Relaxed surfaces of Hf4TaRu5 (P4/mmm)

Miller indices refer to the conventional cell with roughly a = 3.2 Å, c = 16.1 Å. A slab's termination, or an adsorbate's site, needn't be the most stable one. Unless it was free, the lattice is the bulk crystal's, which may come from another functional.

A (110) slab (16 Hf, 20 Ru and 4 Ta atoms), relaxed in r2SCAN:
40
Lattice="4.5459 0 0 0 16.0642 0 0 0 21.8188" pbc="T T F"
Hf 0 3.177 7.434
Hf 0 12.887 7.434
Hf 0 6.414 7.462
Hf 0 9.65 7.462
Ta 0 0 7.59
Ru 2.273 4.781 7.633
Ru 2.273 8.032 7.631
Ru 2.273 11.284 7.633
Ru 2.273 1.501 7.716
Ru 2.273 14.563 7.716
Hf 2.273 3.219 9.744
Hf 2.273 6.422 9.741
Hf 2.273 9.642 9.741
Hf 2.273 12.845 9.744
Ta 2.273 0 9.764
Ru 0 1.535 9.78
Ru 0 4.784 9.754
Ru 0 8.032 9.759
Ru 0 11.28 9.754
Ru 0 14.529 9.78
Ru 2.273 1.535 12.039
Ru 2.273 14.529 12.039
Ta 0 0 12.054
Hf 0 3.219 12.075
Ru 2.273 4.784 12.064
Hf 0 6.422 12.078
Ru 2.273 8.032 12.059
Hf 0 9.642 12.078
Ru 2.273 11.28 12.064
Hf 0 12.845 12.075
Ru 0 1.501 14.103
Ru 0 14.563 14.103
Ta 2.273 0 14.229
Ru 0 4.781 14.185
Ru 0 8.032 14.188
Ru 0 11.284 14.185
Hf 2.273 3.177 14.385
Hf 2.273 6.414 14.357
Hf 2.273 9.65 14.357
Hf 2.273 12.887 14.385

A (110) slab with OH added as an adsorbate (1 H, 32 Hf, 1 O, 40 Ru and 8 Ta atoms), relaxed in r2SCAN with the first 40 atoms held:
82
Lattice="9.0917 0 0 0 16.0642 0 0 0 21.8188" pbc="T T F"
Hf 0 3.177 6.184
Hf 4.546 3.177 6.184
Hf 0 6.414 6.212
Hf 4.546 6.414 6.212
Hf 0 9.65 6.212
Hf 4.546 9.65 6.212
Hf 0 12.887 6.184
Hf 4.546 12.887 6.184
Ta 0 0 6.34
Ta 4.546 0 6.34
Ru 2.273 4.781 6.383
Ru 6.819 4.781 6.383
Ru 2.273 8.032 6.381
Ru 6.819 8.032 6.381
Ru 2.273 11.284 6.383
Ru 6.819 11.284 6.383
Ru 2.273 1.501 6.466
Ru 6.819 1.501 6.466
Ru 2.273 14.563 6.466
Ru 6.819 14.563 6.466
Ta 2.273 0 8.514
Ta 6.819 0 8.514
Ru 0 1.535 8.53
Ru 4.546 1.535 8.53
Hf 2.273 3.219 8.494
Hf 6.819 3.219 8.494
Ru 0 4.784 8.504
Ru 4.546 4.784 8.504
Hf 2.273 6.422 8.491
Hf 6.819 6.422 8.491
Ru 0 8.032 8.509
Ru 4.546 8.032 8.509
Hf 2.273 9.642 8.491
Hf 6.819 9.642 8.491
Ru 0 11.28 8.504
Ru 4.546 11.28 8.504
Hf 2.273 12.845 8.494
Hf 6.819 12.845 8.494
Ru 0 14.529 8.53
Ru 4.546 14.529 8.53
Ru 2.269 1.534 10.785
Ru 6.82 1.527 10.784
Hf -0.001 3.215 10.818
Hf 4.546 3.215 10.826
Ru 2.28 4.783 10.845
Ru 6.814 4.786 10.8
Hf 0.001 6.423 10.823
Hf 4.546 6.426 10.829
Ru 2.271 8.031 10.81
Ru 6.822 8.04 10.807
Hf 0.003 9.643 10.826
Hf 4.544 9.645 10.827
Ru 2.273 11.281 10.815
Ru 6.819 11.282 10.813
Hf 0 12.847 10.824
Hf 4.545 12.846 10.824
Ru 2.273 14.529 10.787
Ru 6.819 14.527 10.784
Ta -0.001 16.062 10.803
Ta 4.545 16.062 10.804
Ru 4.544 1.5 12.846
Ru 0.007 1.51 12.853
Ru 4.703 4.782 12.94
Ru 9.021 4.784 12.903
Ru 0.013 8.02 12.94
Ru 4.548 8.041 12.929
Ru 4.548 11.282 12.936
Ru 9.091 11.287 12.934
Ru 4.549 14.564 12.851
Ru 9.087 14.564 12.851
Ta 2.272 16.06 12.986
Ta 6.821 16.054 12.984
Hf 6.816 3.17 13.143
Hf 2.272 6.435 13.145
Hf 6.815 6.411 13.114
Hf 2.27 9.651 13.109
Hf 6.828 9.662 13.098
Hf 2.275 12.894 13.137
Hf 6.815 12.892 13.134
Hf 2.263 3.143 13.164
O 2.997 4.777 14.422
H 3.262 4.791 15.348

A (110) slab with OH added as an adsorbate (1 H, 32 Hf, 1 O, 40 Ru and 8 Ta atoms), relaxed in r2SCAN with the first 40 atoms held:
82
Lattice="9.0917 0 0 0 16.0642 0 0 0 21.8188" pbc="T T F"
Hf 0 3.177 6.184
Hf 4.546 3.177 6.184
Hf 0 6.414 6.212
Hf 4.546 6.414 6.212
Hf 0 9.65 6.212
Hf 4.546 9.65 6.212
Hf 0 12.887 6.184
Hf 4.546 12.887 6.184
Ta 0 0 6.34
Ta 4.546 0 6.34
Ru 2.273 4.781 6.383
Ru 6.819 4.781 6.383
Ru 2.273 8.032 6.381
Ru 6.819 8.032 6.381
Ru 2.273 11.284 6.383
Ru 6.819 11.284 6.383
Ru 2.273 1.501 6.466
Ru 6.819 1.501 6.466
Ru 2.273 14.563 6.466
Ru 6.819 14.563 6.466
Ta 2.273 0 8.514
Ta 6.819 0 8.514
Ru 0 1.535 8.53
Ru 4.546 1.535 8.53
Hf 2.273 3.219 8.494
Hf 6.819 3.219 8.494
Ru 0 4.784 8.504
Ru 4.546 4.784 8.504
Hf 2.273 6.422 8.491
Hf 6.819 6.422 8.491
Ru 0 8.032 8.509
Ru 4.546 8.032 8.509
Hf 2.273 9.642 8.491
Hf 6.819 9.642 8.491
Ru 0 11.28 8.504
Ru 4.546 11.28 8.504
Hf 2.273 12.845 8.494
Hf 6.819 12.845 8.494
Ru 0 14.529 8.53
Ru 4.546 14.529 8.53
Ru 2.273 1.529 10.778
Ru 6.819 1.527 10.787
Hf -0.001 3.215 10.822
Hf 4.547 3.215 10.822
Ru 6.819 4.785 10.809
Hf 0 6.426 10.825
Hf 4.546 6.426 10.825
Ru 2.273 8.038 10.802
Ru 6.819 8.04 10.809
Hf 0.002 9.645 10.825
Hf 4.544 9.645 10.825
Ru 2.273 11.283 10.816
Ru 6.819 11.281 10.813
Hf 0 12.847 10.824
Hf 4.546 12.847 10.824
Ru 2.273 14.528 10.788
Ru 6.819 14.528 10.784
Ta 4.547 16.061 10.802
Ta 9.09 16.061 10.802
Ru 2.273 4.783 10.854
Ru 0.005 1.51 12.849
Ru 4.54 1.51 12.849
Ru 4.681 4.783 12.926
Ru 8.957 4.783 12.926
Ru 0.008 8.026 12.931
Ru 4.538 8.026 12.931
Ru 4.549 11.286 12.936
Ru 9.089 11.286 12.936
Ru 4.551 14.566 12.851
Ru 9.086 14.566 12.851
Ta 2.273 16.043 12.984
Ta 6.819 16.051 12.988
Hf 2.273 3.102 13.147
Hf 6.819 6.414 13.126
Hf 2.273 6.475 13.135
Hf 2.273 9.667 13.112
Hf 6.819 9.666 13.101
Hf 2.273 12.891 13.142
Hf 6.819 12.891 13.135
Hf 6.819 3.163 13.156
O 2.273 4.781 14.499
H 2.273 4.796 15.463

A (105) slab (16 Hf, 20 Ru and 4 Ta atoms), relaxed in r2SCAN:
40
Lattice="3.2144 0 0 0 22.7237 0 0 0 21.9175" pbc="T T F"
Hf 0 2.243 7.534
Hf 0 6.796 7.514
Hf 0 11.369 7.478
Hf 0 15.929 7.462
Ta 0 20.454 7.631
Ru 1.607 4.494 7.688
Ru 1.607 9.098 7.663
Ru 1.607 13.712 7.669
Ru 1.607 22.532 7.746
Ru 1.607 18.243 7.806
Hf 0 13.654 9.744
Ru 1.607 2.239 9.812
Hf 0 4.53 9.806
Ru 1.607 6.811 9.795
Hf 0 9.09 9.768
Ru 1.607 11.388 9.771
Ru 1.607 15.964 9.848
Ta 0 18.162 9.81
Ru 1.607 20.384 9.848
Hf 0 22.714 9.861
Hf 0 2.267 12.15
Ru 1.607 4.545 12.122
Hf 0 6.826 12.112
Ru 1.607 9.117 12.105
Hf 0 11.366 12.056
Ru 1.607 13.696 12.069
Ta 0 15.918 12.108
Ru 1.607 18.116 12.069
Ru 1.607 22.692 12.147
Hf 0 20.426 12.174
Ru 1.607 15.837 14.111
Ru 1.607 6.862 14.23
Ru 1.607 11.548 14.171
Ru 1.607 20.368 14.249
Ru 1.607 2.259 14.254
Ta 0 13.626 14.286
Hf 0 4.56 14.403
Hf 0 9.114 14.384
Hf 0 22.711 14.439
Hf 0 18.151 14.455

A (105) slab with OH added as an adsorbate (1 H, 32 Hf, 1 O, 40 Ru and 8 Ta atoms), relaxed in r2SCAN with the first 40 atoms held:
82
Lattice="6.4288 0 0 0 22.7237 0 0 0 21.9175" pbc="T T F"
Hf 0 11.369 6.228
Hf 3.214 11.369 6.228
Hf 0 15.929 6.212
Hf 3.214 15.929 6.212
Hf 0 2.243 6.284
Hf 3.214 2.243 6.284
Hf 0 6.796 6.264
Hf 3.214 6.796 6.264
Ru 1.607 4.494 6.438
Ru 4.822 4.494 6.438
Ru 1.607 9.098 6.413
Ru 4.822 9.098 6.413
Ru 1.607 13.712 6.419
Ru 4.822 13.712 6.419
Ta 0 20.454 6.381
Ta 3.214 20.454 6.381
Ru 1.607 22.532 6.496
Ru 4.822 22.532 6.496
Ru 1.607 18.243 6.556
Ru 4.822 18.243 6.556
Ru 1.607 6.811 8.545
Ru 4.822 6.811 8.545
Hf 0 9.09 8.518
Hf 3.214 9.09 8.518
Ru 1.607 11.388 8.521
Ru 4.822 11.388 8.521
Hf 0 13.654 8.494
Hf 3.214 13.654 8.494
Ru 1.607 2.239 8.562
Ru 4.822 2.239 8.562
Hf 0 4.53 8.556
Hf 3.214 4.53 8.556
Ru 1.607 15.964 8.598
Ru 4.822 15.964 8.598
Ta 0 18.162 8.56
Ta 3.214 18.162 8.56
Ru 1.607 20.384 8.598
Ru 4.822 20.384 8.598
Hf 0 22.714 8.611
Hf 3.214 22.714 8.611
Hf 0 11.362 10.803
Hf 3.214 11.362 10.803
Ru 1.607 13.682 10.806
Ru 4.822 13.694 10.824
Ru 4.822 18.109 10.826
Hf 0 2.273 10.898
Hf 3.214 2.273 10.898
Ru 1.607 4.552 10.866
Ru 4.822 4.552 10.865
Hf 0 6.83 10.862
Hf 3.214 6.83 10.862
Ru 1.607 9.116 10.851
Ru 4.822 9.114 10.851
Ta 3.218 15.917 10.856
Ta 6.425 15.917 10.856
Ru 1.607 18.112 10.85
Hf 0.001 20.426 10.938
Hf 3.214 20.426 10.938
Ru 1.607 22.696 10.891
Ru 4.821 22.705 10.894
Ru 1.607 15.768 12.832
Ru 1.607 11.536 12.921
Ru 4.822 11.524 12.919
Ru 4.821 15.845 12.873
Ru 1.607 2.294 12.999
Ru 4.821 2.302 13.002
Ru 1.607 6.869 12.98
Ru 4.822 6.865 12.98
Ta 3.216 13.605 13.033
Ta 6.427 13.604 13.033
Ru 4.822 20.381 12.992
Ru 1.607 20.581 13.028
Hf 3.215 9.115 13.135
Hf 6.428 9.114 13.135
Hf 0.007 0.014 13.194
Hf 3.207 0.015 13.193
Hf 0.001 4.571 13.153
Hf 3.213 4.571 13.153
Hf 3.239 18.142 13.247
Hf 6.404 18.142 13.246
O 1.606 18.881 14.509
H 1.605 19.17 15.427

A (105) slab with OH added as an adsorbate (1 H, 32 Hf, 1 O, 40 Ru and 8 Ta atoms), relaxed in r2SCAN with the first 40 atoms held:
82
Lattice="6.4288 0 0 0 22.7237 0 0 0 21.9175" pbc="T T F"
Hf 0 11.369 6.228
Hf 3.214 11.369 6.228
Hf 0 15.929 6.212
Hf 3.214 15.929 6.212
Hf 0 2.243 6.284
Hf 3.214 2.243 6.284
Hf 0 6.796 6.264
Hf 3.214 6.796 6.264
Ru 1.607 4.494 6.438
Ru 4.822 4.494 6.438
Ru 1.607 9.098 6.413
Ru 4.822 9.098 6.413
Ru 1.607 13.712 6.419
Ru 4.822 13.712 6.419
Ta 0 20.454 6.381
Ta 3.214 20.454 6.381
Ru 1.607 22.532 6.496
Ru 4.822 22.532 6.496
Ru 1.607 18.243 6.556
Ru 4.822 18.243 6.556
Ru 1.607 6.811 8.545
Ru 4.822 6.811 8.545
Hf 0 9.09 8.518
Hf 3.214 9.09 8.518
Ru 1.607 11.388 8.521
Ru 4.822 11.388 8.521
Hf 0 13.654 8.494
Hf 3.214 13.654 8.494
Ru 1.607 2.239 8.562
Ru 4.822 2.239 8.562
Hf 0 4.53 8.556
Hf 3.214 4.53 8.556
Ru 1.607 15.964 8.598
Ru 4.822 15.964 8.598
Ta 0 18.162 8.56
Ta 3.214 18.162 8.56
Ru 1.607 20.384 8.598
Ru 4.822 20.384 8.598
Hf 0 22.714 8.611
Hf 3.214 22.714 8.611
Hf 0.003 11.365 10.813
Hf 3.211 11.365 10.813
Ru 1.607 13.703 10.826
Ru 4.822 13.706 10.807
Ru 1.607 18.119 10.818
Ru 4.822 18.119 10.815
Hf 0 2.262 10.897
Hf 3.215 2.262 10.897
Ru 1.607 4.531 10.868
Ru 4.822 4.539 10.865
Hf 0.002 6.821 10.871
Hf 3.212 6.821 10.871
Ru 1.607 9.12 10.855
Ru 4.822 9.114 10.901
Ta 0 15.923 10.852
Ta 3.214 15.923 10.851
Hf 0 20.425 10.923
Hf 3.215 20.425 10.923
Ru 1.607 22.688 10.891
Ru 4.822 22.688 10.891
Ru 1.607 11.531 12.929
Ru 4.821 11.653 12.91
Ru 4.822 15.844 12.861
Ru 1.607 15.858 12.862
Ru 1.607 2.225 13.003
Ru 4.822 2.234 13.001
Ru 4.822 6.674 12.996
Ru 1.607 6.849 12.967
Ta 0.002 13.659 13.037
Ta 3.212 13.66 13.037
Ru 1.607 20.372 12.999
Ru 4.822 20.366 12.998
Hf 3.222 4.534 13.16
Hf 6.421 4.534 13.16
Hf 0.035 9.114 13.17
Hf 3.18 9.114 13.17
Hf 0 18.153 13.206
Hf 3.214 18.153 13.206
Hf 3.215 22.705 13.192
Hf 6.428 22.705 13.192
O 4.821 8.433 14.443
H 4.821 8.211 15.379

A (105) slab with OH added as an adsorbate (1 H, 32 Hf, 1 O, 40 Ru and 8 Ta atoms), relaxed in r2SCAN with the first 40 atoms held:
82
Lattice="6.4288 0 0 0 22.7237 0 0 0 21.9175" pbc="T T F"
Hf 0 11.369 6.228
Hf 3.214 11.369 6.228
Hf 0 15.929 6.212
Hf 3.214 15.929 6.212
Hf 0 2.243 6.284
Hf 3.214 2.243 6.284
Hf 0 6.796 6.264
Hf 3.214 6.796 6.264
Ru 1.607 4.494 6.438
Ru 4.822 4.494 6.438
Ru 1.607 9.098 6.413
Ru 4.822 9.098 6.413
Ru 1.607 13.712 6.419
Ru 4.822 13.712 6.419
Ta 0 20.454 6.381
Ta 3.214 20.454 6.381
Ru 1.607 22.532 6.496
Ru 4.822 22.532 6.496
Ru 1.607 18.243 6.556
Ru 4.822 18.243 6.556
Ru 1.607 6.811 8.545
Ru 4.822 6.811 8.545
Hf 0 9.09 8.518
Hf 3.214 9.09 8.518
Ru 1.607 11.388 8.521
Ru 4.822 11.388 8.521
Hf 0 13.654 8.494
Hf 3.214 13.654 8.494
Ru 1.607 2.239 8.562
Ru 4.822 2.239 8.562
Hf 0 4.53 8.556
Hf 3.214 4.53 8.556
Ru 1.607 15.964 8.598
Ru 4.822 15.964 8.598
Ta 0 18.162 8.56
Ta 3.214 18.162 8.56
Ru 1.607 20.384 8.598
Ru 4.822 20.384 8.598
Hf 0 22.714 8.611
Hf 3.214 22.714 8.611
Ru 4.822 9.126 10.84
Hf 0 11.37 10.803
Hf 3.215 11.37 10.803
Ru 1.607 13.698 10.818
Ru 4.822 13.698 10.817
Ru 1.607 18.111 10.819
Ru 4.822 18.11 10.819
Hf 0.001 2.264 10.912
Hf 3.213 2.264 10.912
Ru 4.822 4.542 10.911
Ru 1.607 4.551 10.874
Hf 0.002 6.829 10.866
Hf 3.212 6.829 10.866
Ru 1.607 9.124 10.854
Ta 0 15.916 10.855
Ta 3.215 15.916 10.855
Hf 0 20.42 10.921
Hf 3.214 20.42 10.921
Ru 1.607 22.678 10.892
Ru 4.822 22.685 10.89
Ru 4.822 11.548 12.919
Ru 1.607 11.552 12.922
Ru 1.607 15.832 12.863
Ru 4.822 15.831 12.862
Ru 4.822 2.081 13.025
Ru 1.607 2.246 12.993
Ru 1.607 6.862 12.989
Ru 4.822 6.972 12.964
Ta 3.216 13.629 13.037
Ta 6.428 13.629 13.037
Ru 1.607 20.334 12.999
Ru 4.822 20.345 12.997
Hf 3.216 9.143 13.135
Hf 6.428 9.143 13.135
Hf 0.027 4.568 13.187
Hf 3.187 4.568 13.187
Hf 3.217 18.14 13.209
Hf 6.427 18.14 13.209
Hf 3.222 22.683 13.197
Hf 6.421 22.683 13.197
O 4.822 3.836 14.457
H 4.822 3.624 15.396
